Relaxed crystal structures

Co3AlC (Pm-3m), relaxed in r2SCAN:
{"group": "Pm-3m", "cell": {"a": 3.718}, "sites": [["Co", "3c", 0, 0.5, 0.5], ["Al", "1a", 0, 0, 0], ["C", "1b", 0.5, 0.5, 0.5]]}

Cr3BC (Cmcm), relaxed in r2SCAN:
{"group": "Cmcm", "cell": {"a": 2.877, "b": 9.112, "c": 7.047}, "sites": [["Cr", "4c", 0, 0.4142, 0.25], ["Cr", "8f", 0, 0.1422, 0.0598], ["B", "4c", 0, 0.755, 0.25], ["C", "4b", 0, 0.5, 0]]}

V3CAs (Cmcm), relaxed in r2SCAN:
{"group": "Cmcm", "cell": {"a": 3.131, "b": 10.025, "c": 7.634}, "sites": [["V", "4c", 0, 0.4547, 0.25], ["V", "8f", 0, 0.1268, 0.052], ["As", "4c", 0, 0.7582, 0.25], ["C", "4b", 0, 0.5, 0]]}

Cr3GeC (Cmcm), no spin, relaxed in r2SCAN:
{"group": "Cmcm", "cell": {"a": 2.86, "b": 10.124, "c": 7.604}, "sites": [["Cr", "4c", 0, 0.4748, 0.25], ["Cr", "8f", 0, 0.1257, 0.0475], ["Ge", "4c", 0, 0.7637, 0.25], ["C", "4b", 0, 0.5, 0]]}

NaB3C (P4/mbm), relaxed in r2SCAN:
{"group": "P4/mbm", "cell": {"a": 6.611, "c": 4.231}, "sites": [["Na", "4g", 0.328, 0.828, 0], ["B", "4e", 0, 0, 0.2053], ["B", "8j", 0.1857, 0.029, 0.5], ["C", "4h", 0.0756, 0.5756, 0.5]]}

LiB3C (P4/mbm), relaxed in r2SCAN:
{"group": "P4/mbm", "cell": {"a": 6.521, "c": 4.124}, "sites": [["Li", "4g", 0.3178, 0.8178, 0], ["B", "4e", 0, 0, 0.202], ["B", "8j", 0.1872, 0.0277, 0.5], ["C", "4h", 0.0757, 0.5757, 0.5]]}

CaB3C (P4/mbm), relaxed in r2SCAN:
{"group": "P4/mbm", "cell": {"a": 6.741, "c": 4.154}, "sites": [["Ca", "4g", 0.3297, 0.8297, 0], ["B", "4e", 0, 0, 0.2006], ["B", "8j", 0.1848, 0.0351, 0.5], ["C", "4h", 0.0813, 0.5813, 0.5]]}

Be3BC (R-3m), relaxed in r2SCAN:
{"group": "R-3m", "cell": {"a": 3.055, "c": 25.363}, "sites": [["Be", "6c", 0, 0, 0.0442], ["Be", "6c", 0, 0, 0.1914], ["Be", "6c", 0, 0, 0.426], ["B", "6c", 0, 0, 0.3445], ["C", "6c", 0, 0, 0.1174]]}

Mo3BC (Cmcm), relaxed in r2SCAN:
{"group": "Cmcm", "cell": {"a": 3.09, "b": 9.922, "c": 7.562}, "sites": [["Mo", "4c", 0, 0.4116, 0.25], ["Mo", "8f", 0, 0.1417, 0.0642], ["B", "4c", 0, 0.7554, 0.25], ["C", "4b", 0, 0.5, 0]]}

W3BC (Cmcm), relaxed in r2SCAN:
{"group": "Cmcm", "cell": {"a": 3.089, "b": 9.979, "c": 7.553}, "sites": [["W", "4c", 0, 0.4106, 0.25], ["W", "8f", 0, 0.1431, 0.065], ["B", "4c", 0, 0.753, 0.25], ["C", "4b", 0, 0.5, 0]]}

Mo2BC (Cmcm), no spin, relaxed in r2SCAN:
{"group": "Cmcm", "cell": {"a": 3.096, "b": 17.416, "c": 3.066}, "sites": [["Mo", "4c", 0, 0.0718, 0.25], ["Mo", "4c", 0, 0.3153, 0.25], ["B", "4c", 0, 0.4715, 0.25], ["C", "4c", 0, 0.1914, 0.25]]}
